Relaxed structures from a DFT study of interstitial H near the interface of amorphous Al2O3 on amorphous SiO2

They can include metastable forms and reference structures, such as a clean host or a free molecule. Learned potentials proposed many of the starting structures, and made any amorphous part.

A periodic cell (Al52HO148Si35, charge -1), relaxed in r2SCAN:
236
Lattice="11 0 0 0 11 0 0 0 24.3453" pbc="T T T"
Al 2.162 8.836 0.026
Al 5.458 1.269 0.094
O 0.859 2.017 0.175
Si 6.987 7.432 0.265
O 3.963 9.068 0.265
O 3.001 6.165 0.352
Si 8.721 5.205 0.459
O 5.144 2.901 0.737
Al 5.776 4.634 0.659
O 2.017 10.529 0.652
Al 0.359 0.385 0.805
Al 10.442 2.886 0.765
O 9.641 1.395 1.239
O 7.507 4.398 1.226
O 5.987 6.545 1.18
Al 9.756 7.777 1.2
O 8.009 8.335 1.24
Al 3.591 10.395 1.5
O 1.817 8.126 1.617
O 4.968 0.459 1.681
O 2.692 3.283 1.684
O 9.461 6.059 1.663
Al 2.39 6.49 1.929
Al 4.315 3.152 2.308
O 10.892 3.543 2.344
O 5.294 4.6 2.449
Al 8.468 1.267 2.531
O 10.472 8.547 2.55
O 0.428 10.932 2.581
O 7.393 10.866 2.715
O 1.202 5.505 2.77
Al 7.332 9.089 2.829
Al 1.184 9.304 2.82
Al 10.351 5.178 2.947
Al 5.418 6.64 2.929
O 7.067 2.352 3.035
Al 1.56 3.647 3.03
Al 7.141 4.228 3.087
O 5.798 8.356 3.059
O 2.99 10.038 3.116
Al 5.876 0.948 3.218
O 3.613 6.581 3.262
O 4.468 2.106 3.719
O 8.812 4.397 3.71
O 1.624 2.03 3.915
Al 0.235 0.977 3.98
O 9.48 1.386 3.998
O 6.543 5.722 4.104
O 8.378 8.45 4.089
O 2.767 4.112 4.322
O 10.197 6.31 4.3
Al 10.176 8.052 4.291
O 0.956 8.62 4.462
Al 3.831 10.335 4.623
O 5.521 10.879 4.636
Al 3.047 5.782 4.768
Al 3.126 2.388 4.974
Al 9.128 5.25 5.324
Al 9.318 2.383 5.453
O 10.851 3.195 5.477
O 0.202 10.961 5.488
O 2.983 0.57 5.599
O 3.545 8.849 5.566
O 4.415 5.715 5.83
Al 7.883 8.287 5.799
Al 6.246 6.002 5.857
Al 1.855 8.367 5.908
O 8.336 3.72 6.077
O 1.982 6.623 6.082
O 7.935 10.092 6.115
Al 6.462 0.092 6.188
O 8.096 6.485 6.153
O 6.119 7.77 6.241
O 9.84 8.428 6.161
Al 9.67 10.441 6.449
Al 1.581 0.185 6.577
O 6.525 1.738 6.573
O 3.483 3.024 6.673
O 10.323 5.467 6.695
O 9.406 1.245 6.793
Al 4.703 8.594 6.853
Al 10.952 3.901 7.037
O 6.094 4.669 7.123
Al 7.086 3.216 7.179
O 5.555 10.071 7.242
Al 4.315 4.585 7.28
O 1.678 9.529 7.318
Al 9.722 6.89 7.55
O 1.248 1.468 7.722
O 1.509 4.253 7.697
Al 1.782 5.973 7.777
Al 2.486 2.834 8.247
O 10.116 10.481 8.195
Al 10.476 1.314 8.34
O 3.475 5.889 8.337
O 10.106 3.112 8.405
O 0.406 6.966 8.433
O 8.734 8.122 8.517
O 3.982 8.766 8.5
O 8.693 5.689 8.77
O 7.34 3.29 8.986
O 4.223 3.63 8.979
Al 2.403 9.388 8.982
Al 5.695 9.624 8.976
Al 8.921 9.711 9.225
O 7.308 10.404 9.31
Al 8.962 4.046 9.37
Al 7.721 7.005 9.419
O 6.201 7.939 9.647
O 5.039 0.127 9.708
Al 5.799 3.658 9.845
O 1.897 2.746 9.941
O 2.403 10.858 9.95
Al 3.668 5.347 10.127
O 10.808 1.031 10.189
O 1.711 5.466 10.219
Al 0.634 6.887 10.204
O 1.862 8.217 10.284
O 5.585 5.298 10.408
Al 6.65 0.646 10.511
Al 1.56 1.246 10.796
O 9.489 9.867 10.847
O 8.27 1.229 10.941
O 9.773 4.155 10.916
O 5.89 2.402 11.112
O 3.974 6.882 11.113
Al 3.999 10.823 11.084
Si 9.628 0.414 11.219
O 7.758 6.746 11.155
Al 5.831 6.975 11.237
O 10.3 7.253 11.199
Al 1.482 3.966 11.291
Si 2.891 7.987 11.605
O 3.302 4.151 11.682
O 3.645 9.331 11.874
O 5.799 10.891 11.933
O 3.088 1.009 12.021
O 0.92 2.359 12.194
O 7.576 3.969 12.249
Si 9.034 7.073 12.163
Si 9.156 4.285 12.409
Si 6.419 2.943 12.605
O 10.161 0.62 12.734
O 0.896 4.926 12.665
O 1.974 7.371 12.765
O 5.99 7.726 12.832
O 9.241 5.749 13.066
O 8.554 8.235 13.179
Si 10.773 2.009 13.323
O 5.296 3.846 13.34
Si 3.692 4.019 13.273
O 9.709 3.189 13.428
Si 6.064 0.219 13.497
O 6.833 1.665 13.513
Si 1.654 5.982 13.582
Si 3.212 1.101 13.657
Si 7.057 8.382 13.844
O 3.086 2.681 13.992
O 3.096 5.317 14.041
O 6.846 9.99 14.148
O 4.614 0.485 14.164
O 2.07 0.175 14.322
O 0.752 6.425 14.824
O 0.176 1.769 14.863
O 7.029 7.709 15.32
Si 1.079 0.613 15.532
O 0.196 10.409 16.105
Si 0.097 6.491 16.279
O 9.894 5.425 16.487
O 10.497 7.971 16.546
O 2.002 1.23 16.686
Si 6.914 7.779 16.93
Si 10.76 9.381 17.28
O 1.236 6.149 17.356
O 5.493 7.138 17.373
O 7.116 9.358 17.395
O 8.216 1.126 17.578
O 7.926 6.712 17.607
O 1.7 3.586 17.713
Si 8.944 5.479 17.806
O 8.303 3.967 17.936
O 3.177 8.013 17.852
Si 1.942 2.04 18.067
O 9.487 9.922 18.092
Si 8.008 10.551 18.121
Si 1.93 5.068 18.317
O 3.51 5.46 18.348
Si 4.259 6.917 18.365
O 0.881 9.206 18.407
Si 8.106 2.472 18.556
O 3.345 1.902 18.863
Si 2.369 8.928 18.896
O 0.819 1.317 19.016
O 3.173 10.312 18.97
O 9.827 5.945 19.091
O 6.603 2.301 19.166
O 7.349 10.804 19.594
Si 3.482 0.616 19.847
O 9.152 2.318 19.81
O 1.187 5.072 19.759
O 4.678 7.203 19.916
Si 6.449 1.039 20.189
O 2.344 8.171 20.325
O 4.958 0.517 20.387
Si 10.753 5.549 20.371
Si 0.847 1.109 20.648
O 2.381 0.743 21.04
O 9.803 4.491 21.146
Si 3.642 7.588 21.129
O 10.812 0.034 21.228
Si 9.817 2.901 21.189
O 0.392 2.52 21.268
O 0.122 6.593 21.511
O 6.836 1.597 21.631
O 3.298 6.316 22.033
O 4.293 8.801 21.988
O 9.971 8.764 21.983
Si 9.995 10.3 22.44
O 9.122 2.302 22.515
O 8.463 10.795 22.536
Si 0.059 7.749 22.617
Si 7.887 1.278 22.807
O 1.523 8.387 22.874
O 2.639 4.022 23.232
Si 4.994 9.348 23.325
O 5.256 10.903 23.342
Si 3.501 5.376 23.353
O 5.085 5.089 23.497
O 6.305 8.424 23.578
O 7.96 6.323 23.891
O 10.643 10.41 23.906
H 3.481 1.467 24
O 10.538 7.364 24.09
O 7.19 1.507 24.219
O 9.768 4.195 24.207
Al 2.485 2.706 24.316

A periodic cell (Al52HO148Si35, charge +1), relaxed in r2SCAN:
236
Lattice="11 0 0 0 11 0 0 0 24.3453" pbc="T T T"
Al 2.375 8.521 0.022
Al 2.465 2.835 0.07
O 2.947 6.426 0.238
Si 7.114 7.348 0.242
O 0.971 1.931 0.295
Si 8.918 5.154 0.415
O 4.181 8.844 0.384
Al 6.009 4.734 0.589
O 2.314 10.373 0.569
Al 0.777 0.229 0.784
Al 10.48 2.794 0.804
O 9.411 1.528 1.175
O 7.68 4.341 1.167
O 6.062 6.48 1.184
Al 9.846 7.795 1.202
O 8.064 8.288 1.215
O 9.585 6.049 1.636
Al 3.769 10.184 1.576
O 4.955 0.51 1.658
O 1.831 8.077 1.673
O 2.801 3.274 1.755
Al 2.398 6.445 1.927
O 5.468 4.041 2.095
O 10.945 3.489 2.369
O 0.626 10.917 2.549
Al 8.492 1.249 2.572
O 10.503 8.563 2.591
O 7.411 10.848 2.681
O 1.288 5.437 2.842
Al 7.407 9.099 2.804
Al 4.123 3.404 2.896
Al 5.466 6.783 2.907
O 5.808 8.464 2.944
Al 1.238 9.234 2.89
Al 7.198 4.104 2.999
Al 10.366 5.125 2.96
O 7.116 2.28 3.14
Al 1.552 3.584 3.085
Al 5.89 0.925 3.24
O 3.706 6.462 3.17
O 3.075 9.917 3.164
O 8.816 4.39 3.665
O 4.508 2.022 3.869
O 6.36 5.576 3.914
Al 0.311 0.889 3.983
O 9.585 1.334 3.975
O 1.659 2.025 4.034
O 8.386 8.378 4.057
O 3.009 4.059 4.187
O 10.264 6.246 4.3
Al 10.197 7.981 4.316
O 0.997 8.528 4.502
O 5.557 10.795 4.627
Al 3.892 10.201 4.692
Al 3.054 5.776 4.765
Al 3.173 2.188 5.103
Al 9.185 5.168 5.326
Al 9.375 2.362 5.414
O 10.83 3.337 5.405
O 0.244 10.869 5.47
O 3.006 0.43 5.649
O 3.566 8.714 5.606
O 4.416 5.672 5.799
Al 6.247 5.908 5.756
Al 7.89 8.197 5.779
O 8.025 6.368 5.942
O 8.341 3.646 6.026
Al 1.865 8.273 5.975
O 1.984 6.521 6.099
O 7.967 10.024 6.08
Al 6.492 0.012 6.194
O 6.115 7.69 6.17
O 9.837 8.332 6.159
Al 9.68 10.411 6.439
Al 1.578 0.088 6.625
O 6.539 1.653 6.582
O 9.483 1.221 6.735
O 3.479 2.979 6.668
O 10.3 5.474 6.731
Al 4.731 8.474 6.909
Al 10.968 3.914 7.034
O 6.099 4.583 7.026
Al 7.105 3.148 7.149
O 5.58 9.974 7.224
Al 4.339 4.546 7.275
O 1.68 9.452 7.355
Al 9.811 6.903 7.619
O 1.264 1.436 7.692
O 1.538 4.211 7.681
Al 1.83 5.917 7.885
O 10.121 10.463 8.176
Al 10.499 1.298 8.339
Al 2.506 2.793 8.268
O 3.552 5.873 8.319
O 10.111 3.094 8.368
O 0.458 6.972 8.448
O 8.744 8.115 8.495
O 3.991 8.741 8.526
O 8.701 5.688 8.74
O 7.354 3.281 8.948
O 4.242 3.589 8.945
Al 2.425 9.371 9.026
Al 5.698 9.62 8.982
Al 8.919 9.705 9.22
Al 8.971 4.039 9.346
O 7.312 10.406 9.287
Al 7.729 6.995 9.4
O 6.212 7.927 9.607
O 5.042 0.13 9.693
Al 5.82 3.646 9.819
O 1.906 2.717 9.94
O 2.416 10.862 9.952
Al 3.71 5.343 10.134
O 1.747 5.454 10.115
O 10.823 1.022 10.173
Al 0.667 6.883 10.237
O 1.886 8.206 10.307
O 5.603 5.292 10.366
Al 6.658 0.659 10.492
Al 1.565 1.23 10.828
O 9.492 9.866 10.832
O 8.284 1.236 10.904
O 9.804 4.157 10.877
O 5.895 2.41 11.09
O 7.764 6.743 11.132
O 3.994 6.869 11.12
Al 4.024 10.842 11.101
Si 9.633 0.413 11.202
Al 5.851 6.98 11.217
O 10.297 7.258 11.16
Al 1.49 3.958 11.258
Si 2.929 7.99 11.621
O 3.304 4.161 11.656
O 3.695 9.329 11.853
O 5.803 10.932 11.922
O 3.059 0.97 12.069
Si 9.041 7.078 12.14
O 0.925 2.373 12.195
O 7.594 3.984 12.176
Si 9.174 4.292 12.371
Si 6.432 2.979 12.576
O 0.894 4.989 12.563
O 10.171 0.62 12.712
O 1.989 7.4 12.77
O 6.007 7.786 12.775
O 9.252 5.752 13.035
O 8.577 8.253 13.14
Si 10.767 2.009 13.315
O 5.311 3.901 13.294
Si 3.703 4.043 13.255
O 9.712 3.199 13.398
Si 6.095 0.262 13.483
O 6.854 1.712 13.491
Si 1.634 5.999 13.55
Si 3.236 1.117 13.704
Si 7.078 8.43 13.787
O 3.119 2.707 13.984
O 3.065 5.324 14.017
O 6.906 10.038 14.1
O 4.655 0.511 14.171
O 2.138 0.238 14.483
O 0.676 6.421 14.755
O 0.142 1.754 14.856
O 7.015 7.749 15.252
Si 1.047 0.653 15.608
O 0.234 10.385 16.141
Si 10.997 6.534 16.196
O 9.819 5.442 16.425
O 10.352 8.002 16.44
Si 6.873 7.869 16.849
O 1.78 1.332 16.856
O 1.169 6.298 17.275
O 5.413 7.327 17.287
O 7.107 9.445 17.299
Si 10.694 9.35 17.258
O 7.811 6.746 17.538
O 8.19 1.204 17.607
O 1.737 3.766 17.73
Si 8.856 5.542 17.732
O 8.214 4.037 17.95
O 3.241 8.392 17.98
O 9.46 9.984 18.067
Si 7.983 10.607 18.075
Si 1.872 2.233 18.165
Si 1.883 5.277 18.278
O 3.436 5.74 18.32
Si 4.239 7.161 18.345
O 0.729 9.005 18.437
Si 8.033 2.544 18.58
O 3.32 1.983 18.856
O 9.771 6.102 18.956
Si 2.196 9.002 19.041
O 6.538 2.305 19.205
O 0.788 1.722 19.291
O 2.581 10.509 19.411
O 7.301 10.79 19.554
O 1.13 5.286 19.724
O 9.073 2.46 19.854
O 4.731 7.309 19.907
Si 3.349 0.798 19.953
Si 6.354 0.979 20.136
O 4.852 0.416 20.256
Si 10.677 5.795 20.258
O 2.309 8.069 20.366
Si 0.84 1.448 20.902
O 9.735 4.761 21.059
Si 3.648 7.529 21.1
Si 9.596 3.195 21.215
O 2.459 1.316 21.261
O 10.96 6.918 21.348
O 0.07 0.165 21.489
O 6.636 1.412 21.642
O 0.088 2.68 21.617
O 3.406 6.197 21.975
O 4.198 8.683 22.108
O 9.866 9.035 22.13
O 8.56 2.935 22.428
Si 10.966 7.92 22.593
Si 10.071 10.546 22.628
O 8.679 0.344 22.78
Si 7.704 1.626 22.812
H 3.575 1.573 22.866
O 1.472 8.411 22.93
O 2.342 4.182 23.385
Si 3.4 5.383 23.366
Si 5.088 9.117 23.354
O 5.456 10.639 23.367
O 6.395 8.175 23.451
O 4.885 4.785 23.673
O 3.8 1.805 23.793
O 7.996 6.178 23.87
O 10.443 7.358 24.018
O 6.813 1.927 24.143
O 10.699 10.413 24.106
O 10.021 4.179 24.214
Al 5.353 1.04 24.326

A periodic cell (Al52HO148Si35, charge +1), relaxed in r2SCAN:
236
Lattice="11 0 0 0 11 0 0 0 24.3453" pbc="T T T"
Al 2.475 2.806 0.033
Al 2.15 8.919 0.003
O 0.927 1.998 0.233
Si 7.068 7.381 0.256
O 3.981 9.039 0.282
Si 8.897 5.217 0.411
O 3.137 6.177 0.392
Al 6.012 4.757 0.593
O 2.135 10.604 0.667
Al 10.5 2.886 0.786
Al 0.458 0.39 0.909
O 9.663 1.423 1.245
O 7.688 4.367 1.165
O 6.058 6.487 1.213
Al 9.845 7.837 1.16
O 8.056 8.331 1.184
O 4.961 0.565 1.648
O 9.566 6.101 1.633
O 1.804 8.143 1.584
Al 3.667 10.351 1.553
O 2.794 3.233 1.731
Al 2.419 6.518 1.909
O 5.475 4.051 2.093
O 10.934 3.549 2.363
Al 8.546 1.249 2.576
O 10.496 8.58 2.566
O 0.542 10.95 2.652
O 7.44 10.871 2.651
O 1.291 5.49 2.818
Al 7.416 9.121 2.787
Al 4.119 3.405 2.863
Al 5.448 6.819 2.921
O 5.821 8.492 2.923
Al 1.22 9.281 2.869
Al 1.566 3.634 3.046
Al 7.201 4.135 2.997
Al 10.372 5.189 2.95
O 7.159 2.299 3.083
O 3.054 9.972 3.146
Al 5.915 0.956 3.223
O 3.685 6.569 3.211
O 8.818 4.44 3.662
O 4.528 2.049 3.866
O 6.347 5.599 3.92
O 9.562 1.362 4.021
O 1.669 2.078 4.021
O 8.389 8.403 4.048
Al 0.304 0.96 4.067
O 3.028 4.104 4.146
O 10.269 6.28 4.309
Al 10.197 8.016 4.304
O 0.992 8.566 4.482
O 5.569 10.819 4.606
Al 3.893 10.242 4.668
Al 3.06 5.814 4.755
Al 3.179 2.225 5.092
Al 9.171 5.198 5.32
Al 9.348 2.353 5.477
O 10.842 3.256 5.459
O 0.245 10.908 5.522
O 3.007 0.466 5.639
O 3.564 8.757 5.585
O 4.408 5.701 5.811
Al 6.237 5.934 5.759
Al 7.889 8.221 5.77
O 8.337 3.675 6.03
O 8.022 6.395 5.953
Al 1.865 8.308 5.953
O 1.982 6.555 6.088
O 6.11 7.722 6.149
O 7.969 10.04 6.08
Al 6.498 0.035 6.183
O 9.84 8.356 6.155
O 6.549 1.684 6.547
Al 9.684 10.408 6.47
Al 1.599 0.112 6.647
O 3.47 3.014 6.658
O 10.303 5.471 6.717
O 9.444 1.213 6.793
Al 4.729 8.512 6.886
O 6.095 4.61 7.03
Al 10.964 3.912 7.053
Al 7.096 3.174 7.151
O 5.582 10.006 7.219
Al 4.334 4.568 7.278
O 1.695 9.465 7.353
Al 9.809 6.899 7.617
O 1.272 1.45 7.718
O 1.532 4.231 7.694
Al 1.828 5.94 7.856
O 10.142 10.453 8.201
Al 2.506 2.815 8.277
O 3.538 5.881 8.328
Al 10.501 1.297 8.364
O 10.111 3.097 8.389
O 0.455 6.97 8.447
O 8.753 8.115 8.5
O 4.002 8.75 8.513
O 8.706 5.686 8.739
O 7.345 3.289 8.95
O 4.24 3.591 8.941
Al 2.436 9.375 9.025
Al 5.709 9.623 8.976
Al 8.93 9.701 9.236
O 7.323 10.405 9.288
Al 8.967 4.04 9.361
Al 7.736 6.995 9.403
O 6.219 7.929 9.607
O 5.052 0.13 9.694
Al 5.811 3.647 9.827
O 1.908 2.727 9.951
O 2.426 10.866 9.952
Al 3.7 5.353 10.143
O 1.748 5.459 10.149
O 10.83 1.02 10.192
Al 0.67 6.884 10.237
O 1.89 8.21 10.301
O 5.597 5.293 10.37
Al 6.666 0.657 10.496
Al 1.576 1.234 10.833
O 8.291 1.24 10.904
O 9.804 4.159 10.89
O 9.491 9.867 10.852
O 5.901 2.409 11.096
O 7.767 6.739 11.134
O 3.999 6.88 11.119
Al 4.032 10.843 11.101
Si 9.636 0.415 11.217
Al 5.854 6.981 11.217
O 10.299 7.258 11.162
Al 1.494 3.959 11.275
Si 2.929 7.995 11.62
O 3.313 4.161 11.665
O 3.689 9.336 11.86
O 5.812 10.926 11.925
O 3.075 0.982 12.063
Si 9.044 7.078 12.144
O 0.931 2.366 12.207
O 7.6 3.981 12.191
Si 9.18 4.292 12.386
Si 6.438 2.973 12.584
O 0.899 4.972 12.592
O 10.163 0.624 12.729
O 1.989 7.393 12.762
O 6.008 7.782 12.777
O 9.256 5.755 13.043
O 8.576 8.251 13.143
Si 10.772 2.008 13.33
O 5.318 3.891 13.306
Si 3.711 4.04 13.263
O 9.722 3.202 13.415
Si 6.098 0.256 13.488
O 6.862 1.703 13.494
Si 1.648 5.996 13.556
Si 3.24 1.117 13.7
Si 7.078 8.424 13.793
O 3.121 2.705 13.992
O 3.083 5.328 14.022
O 6.902 10.03 14.11
O 4.656 0.511 14.171
O 2.135 0.226 14.455
O 0.701 6.429 14.764
O 0.15 1.745 14.87
O 7.014 7.737 15.255
Si 1.055 0.627 15.598
O 0.24 10.357 16.124
Si 0.022 6.507 16.204
O 9.84 5.413 16.409
O 10.376 7.971 16.463
O 1.811 1.278 16.847
Si 6.883 7.838 16.855
O 1.189 6.241 17.28
O 5.435 7.277 17.302
Si 10.714 9.331 17.258
O 7.118 9.413 17.316
O 7.837 6.718 17.527
O 8.204 1.174 17.595
O 1.736 3.701 17.749
Si 8.877 5.511 17.716
O 8.236 4.007 17.931
O 3.246 8.313 17.968
O 9.479 9.961 18.066
Si 8.001 10.579 18.077
Si 1.893 2.165 18.167
Si 1.903 5.216 18.281
O 3.459 5.668 18.316
Si 4.254 7.094 18.351
O 0.757 9.007 18.436
Si 8.059 2.516 18.564
O 3.345 1.928 18.853
O 9.795 6.063 18.941
Si 2.225 8.947 19.036
O 6.568 2.288 19.201
O 0.821 1.612 19.287
O 2.663 10.438 19.413
O 7.337 10.776 19.563
O 1.15 5.239 19.727
O 9.108 2.431 19.833
O 4.737 7.25 19.913
Si 3.39 0.747 19.954
Si 6.393 0.968 20.142
Si 10.696 5.754 20.243
O 4.897 0.408 20.281
O 2.315 8.006 20.356
Si 0.881 1.4 20.908
O 9.746 4.731 21.05
Si 3.669 7.526 21.112
Si 9.648 3.159 21.19
O 2.495 1.254 21.262
O 10.976 6.886 21.327
O 0.099 0.153 21.562
O 6.691 1.418 21.641
O 0.156 2.677 21.561
O 4.211 8.777 22.006
O 3.463 6.257 22.074
O 9.86 9.004 22.106
O 8.665 2.861 22.435
Si 10.963 7.89 22.561
Si 10.085 10.492 22.656
O 8.697 0.285 22.831
Si 7.757 1.591 22.813
H 3.635 1.574 22.85
O 1.455 8.45 22.882
O 2.436 4.121 23.302
Si 5.011 9.178 23.32
O 5.518 10.662 23.35
Si 3.497 5.323 23.397
O 6.255 8.166 23.508
O 5.003 4.708 23.589
O 3.836 1.775 23.789
O 7.966 6.231 23.87
O 10.455 7.334 23.993
O 6.91 1.892 24.17
O 9.985 4.233 24.196
O 10.695 10.303 24.151
Al 5.412 1.056 24.317

A periodic cell (Al52HO148Si35, charge +1), relaxed in r2SCAN:
236
Lattice="11 0 0 0 11 0 0 0 24.3453" pbc="T T T"
Al 2.47 2.81 0.03
Al 2.15 8.928 0.004
O 0.919 2.005 0.223
Si 7.066 7.4 0.258
O 3.981 9.056 0.275
Si 8.893 5.235 0.415
O 3.139 6.184 0.395
Al 6.007 4.775 0.596
O 2.131 10.615 0.663
Al 10.493 2.897 0.776
Al 0.449 0.398 0.904
O 9.659 1.43 1.238
O 7.682 4.382 1.164
O 6.054 6.504 1.213
Al 9.845 7.849 1.164
O 8.056 8.346 1.187
Al 3.663 10.366 1.549
O 4.962 0.574 1.644
O 9.557 6.116 1.642
O 1.808 8.153 1.585
O 2.791 3.235 1.728
Al 2.418 6.526 1.91
O 5.471 4.065 2.094
O 10.93 3.555 2.356
Al 8.544 1.259 2.573
O 10.498 8.589 2.57
O 0.539 10.959 2.648
O 7.44 10.881 2.654
O 1.288 5.496 2.812
Al 7.416 9.131 2.792
Al 4.116 3.411 2.859
Al 10.37 5.196 2.949
Al 5.446 6.83 2.924
O 5.821 8.502 2.929
Al 1.22 9.291 2.87
Al 1.562 3.64 3.042
Al 7.199 4.146 2.996
O 7.156 2.31 3.079
O 3.054 9.985 3.144
Al 5.914 0.965 3.222
O 3.683 6.578 3.214
O 8.817 4.447 3.662
O 4.526 2.056 3.863
O 6.347 5.61 3.92
O 9.561 1.371 4.018
O 1.667 2.086 4.019
O 8.39 8.409 4.05
Al 0.302 0.967 4.065
O 3.025 4.112 4.142
O 10.271 6.285 4.311
Al 10.199 8.021 4.306
O 0.995 8.573 4.482
O 5.569 10.829 4.607
Al 3.893 10.25 4.666
Al 3.062 5.819 4.757
Al 3.177 2.233 5.09
Al 9.173 5.204 5.321
Al 9.348 2.359 5.477
O 10.842 3.262 5.46
O 0.244 10.915 5.521
O 3.006 0.473 5.638
O 3.566 8.765 5.583
O 4.409 5.705 5.812
Al 6.238 5.94 5.76
Al 7.891 8.226 5.771
O 8.338 3.681 6.031
O 8.023 6.401 5.955
Al 1.868 8.315 5.953
O 1.984 6.562 6.089
O 6.111 7.728 6.149
O 7.969 10.046 6.081
Al 6.499 0.042 6.183
O 9.841 8.362 6.156
O 6.551 1.691 6.547
Al 9.684 10.414 6.47
Al 1.599 0.117 6.646
O 3.469 3.021 6.656
O 10.304 5.477 6.718
O 9.445 1.218 6.793
Al 4.731 8.519 6.885
O 6.096 4.616 7.031
Al 10.964 3.917 7.054
Al 7.097 3.18 7.153
O 5.583 10.013 7.22
Al 4.336 4.572 7.279
O 1.696 9.471 7.353
Al 9.811 6.903 7.619
O 1.273 1.455 7.718
O 1.532 4.236 7.695
Al 1.829 5.945 7.856
O 10.143 10.458 8.201
Al 2.507 2.82 8.277
O 3.539 5.883 8.33
Al 10.502 1.302 8.365
O 10.112 3.102 8.39
O 0.457 6.974 8.45
O 8.755 8.119 8.502
O 4.003 8.753 8.512
O 8.708 5.691 8.742
O 4.243 3.592 8.94
O 7.347 3.294 8.951
Al 2.437 9.378 9.024
Al 5.712 9.626 8.977
Al 8.933 9.705 9.237
O 7.325 10.408 9.289
Al 8.968 4.044 9.363
Al 7.738 7 9.406
O 6.221 7.932 9.61
O 5.055 0.131 9.695
Al 5.812 3.649 9.829
O 1.909 2.731 9.951
O 2.428 10.868 9.951
Al 3.7 5.356 10.146
O 10.832 1.023 10.192
O 1.748 5.462 10.153
Al 0.671 6.888 10.24
O 1.892 8.214 10.303
O 5.597 5.295 10.373
Al 6.669 0.659 10.498
Al 1.579 1.237 10.832
O 8.293 1.242 10.905
O 9.805 4.162 10.892
O 9.494 9.87 10.853
O 5.903 2.41 11.097
O 7.768 6.742 11.137
O 4 6.883 11.12
Al 4.035 10.845 11.101
Si 9.639 0.418 11.219
Al 5.855 6.982 11.22
O 10.3 7.26 11.166
Al 1.495 3.962 11.277
Si 2.93 7.998 11.623
O 3.315 4.162 11.666
O 3.689 9.339 11.863
O 5.815 10.925 11.925
O 3.08 0.988 12.058
Si 9.045 7.079 12.147
O 0.933 2.368 12.207
O 7.603 3.981 12.195
Si 9.182 4.294 12.389
Si 6.441 2.972 12.586
O 0.902 4.973 12.597
O 10.166 0.627 12.731
O 1.991 7.394 12.765
O 6.008 7.78 12.782
O 9.258 5.756 13.046
O 8.576 8.251 13.149
Si 10.777 2.011 13.332
O 5.32 3.888 13.308
Si 3.713 4.039 13.264
O 9.725 3.204 13.418
Si 6.098 0.255 13.489
O 6.863 1.701 13.496
Si 1.653 5.996 13.56
Si 3.24 1.117 13.696
Si 7.077 8.422 13.799
O 3.12 2.704 13.991
O 3.088 5.328 14.023
O 6.9 10.029 14.114
O 4.655 0.511 14.17
O 2.131 0.22 14.44
O 0.712 6.426 14.773
O 0.158 1.748 14.872
O 7.014 7.738 15.263
Si 1.061 0.624 15.591
O 0.236 10.363 16.125
Si 0.032 6.502 16.214
O 9.846 5.414 16.416
O 10.393 7.968 16.471
O 1.841 1.267 16.831
Si 6.883 7.831 16.863
O 1.193 6.223 17.293
O 5.438 7.252 17.306
Si 10.718 9.334 17.26
O 7.109 9.406 17.33
O 7.846 6.719 17.534
O 8.209 1.167 17.595
Si 8.884 5.509 17.724
O 1.721 3.676 17.761
O 8.248 4.002 17.933
O 3.231 8.265 17.949
O 9.474 9.951 18.066
Si 7.999 10.574 18.082
Si 1.899 2.138 18.163
Si 1.9 5.191 18.293
O 3.461 5.633 18.326
Si 4.251 7.063 18.349
O 0.763 9.028 18.44
Si 8.067 2.512 18.563
O 3.347 1.921 18.864
O 9.797 6.056 18.956
Si 2.237 8.932 19.021
O 6.573 2.291 19.192
O 0.827 1.545 19.264
O 2.728 10.411 19.376
O 7.34 10.78 19.569
O 1.145 5.217 19.738
O 9.114 2.419 19.836
O 4.731 7.241 19.909
Si 3.404 0.729 19.953
Si 6.405 0.982 20.147
O 4.91 0.427 20.312
Si 10.692 5.732 20.259
O 2.313 8.005 20.352
Si 0.881 1.377 20.891
O 9.726 4.714 21.061
Si 3.668 7.526 21.109
Si 9.678 3.137 21.188
O 2.486 1.198 21.257
O 10.989 6.852 21.351
O 0.214 2.704 21.501
O 0.045 0.182 21.573
O 6.723 1.46 21.634
O 4.215 8.778 21.997
O 3.461 6.261 22.076
O 9.878 8.984 22.097
O 8.769 2.768 22.47
Si 10.977 7.876 22.567
Si 10.062 10.471 22.663
Si 7.775 1.556 22.826
O 8.639 0.198 22.854
H 3.632 1.564 22.853
O 1.465 8.447 22.883
O 2.433 4.13 23.304
Si 5.009 9.193 23.31
O 5.505 10.682 23.329
Si 3.495 5.33 23.399
O 6.258 8.19 23.51
O 5.003 4.715 23.59
O 3.833 1.782 23.787
O 7.965 6.25 23.872
O 10.467 7.337 24.005
O 6.92 1.888 24.172
O 9.982 4.255 24.198
O 10.689 10.297 24.153
Al 5.413 1.067 24.313
